Relaxed structures: amorphous Ge49Te51

A learned potential made each cell by melting and quenching, and DFT then relaxed it at 0 K.

A cell of the glass, with its volume free (Ge49Te51), relaxed in r2SCAN+rVV10:
100
Lattice="14.3029 0 0 0 14.3029 0 0 0 14.3029" pbc="T T T"
Ge 12.423 4.958 0.017
Te 6.148 13.003 0.002
Te 10.085 13.615 0.044
Te 4.766 5.408 0.253
Ge 10.808 8.427 0.309
Ge 14.038 13.489 0.269
Ge 2.426 3.261 0.737
Ge 0.751 7.707 0.771
Ge 8.138 11.166 0.864
Ge 3.426 14.011 0.88
Te 11.224 2.87 1
Te 8.755 6.414 1.066
Ge 7.834 0.47 1.298
Ge 6.807 3.885 1.326
Ge 12.143 12.194 1.446
Te 1.007 1.023 1.755
Te 12.698 6.949 1.789
Ge 2.03 9.579 1.809
Te 6.228 9.495 1.9
Te 5.017 2.109 2.354
Te 10.282 9.971 2.704
Te 2.26 6.788 2.827
Ge 8.262 8.18 2.986
Te 4.016 12.447 3.143
Te 0.048 10.752 3.235
Ge 8.867 3.014 3.413
Te 5.761 6.011 3.68
Te 8.139 13.342 3.706
Te 13.745 3.763 3.794
Ge 1.667 13.388 4.149
Te 12.152 14.07 4.132
Ge 2.211 3.645 4.194
Te 10.319 5.138 4.162
Ge 0.103 6.379 4.473
Ge 5.621 14.22 4.516
Ge 4.889 3.682 4.617
Ge 9.827 0.942 4.684
Ge 12.32 9.736 4.693
Ge 8.263 6.685 5.058
Te 5.646 9.426 5.409
Te 2.714 1.297 5.558
Te 7.282 2.819 5.706
Ge 4.383 7.121 5.816
Ge 12.224 7.462 5.932
Ge 12.203 12.043 5.89
Ge 1.843 9.291 6.018
Ge 13.542 3.499 6.505
Te 1.572 5.042 6.505
Te 9.675 8.651 6.481
Te 2.174 11.971 6.576
Ge 0.432 1.243 7.016
Te 6.103 12.983 6.991
Ge 8.428 4.923 7.069
Ge 9.747 0.433 7.22
Ge 14.149 13.031 7.264
Te 10.054 12.126 7.406
Te 13.852 9.014 7.461
Ge 5.193 10.545 7.718
Te 5.959 5.924 7.824
Ge 3.883 14.169 8.13
Ge 3.977 3.993 8.181
Te 11.855 1.348 8.637
Te 3.022 8.881 8.595
Te 12.224 5.54 8.705
Ge 8.06 1.111 8.99
Ge 9.189 7.657 8.973
Ge 1.135 6.848 9.098
Te 5.488 1.84 9.331
Te 7.136 9.608 9.302
Te 1.41 1.914 9.374
Te 8.722 3.558 9.761
Te 14.15 12.259 9.786
Te 11.116 9.401 9.926
Ge 5.205 7.524 10.259
Ge 11.341 3.473 10.442
Te 3.244 5.337 10.498
Te 3.985 12.747 10.511
Ge 11.872 13.573 10.622
Ge 12.218 7.16 10.751
Ge 2.439 10.445 10.92
Te 8.243 13.652 10.896
Ge 1.594 14.138 11.176
Te 0.287 8.093 11.448
Te 7.246 6.229 11.52
Ge 6.418 10.999 11.626
Ge 10.578 11.348 12.008
Ge 6.024 0.483 12.156
Ge 5.386 4.199 12.218
Te 4.414 9.207 12.442
Te 13.288 0.778 12.504
Te 10.715 5.995 12.553
Te 3.305 1.981 12.814
Ge 10.686 1.657 12.946
Te 8.523 9.655 12.915
Ge 1.798 6.492 13.126
Te 0.358 4.227 13.155
Te 7.509 2.597 13.307
Te 12.615 10.47 13.577
Ge 6.683 7.522 13.937
Te 1.865 12.009 13.938
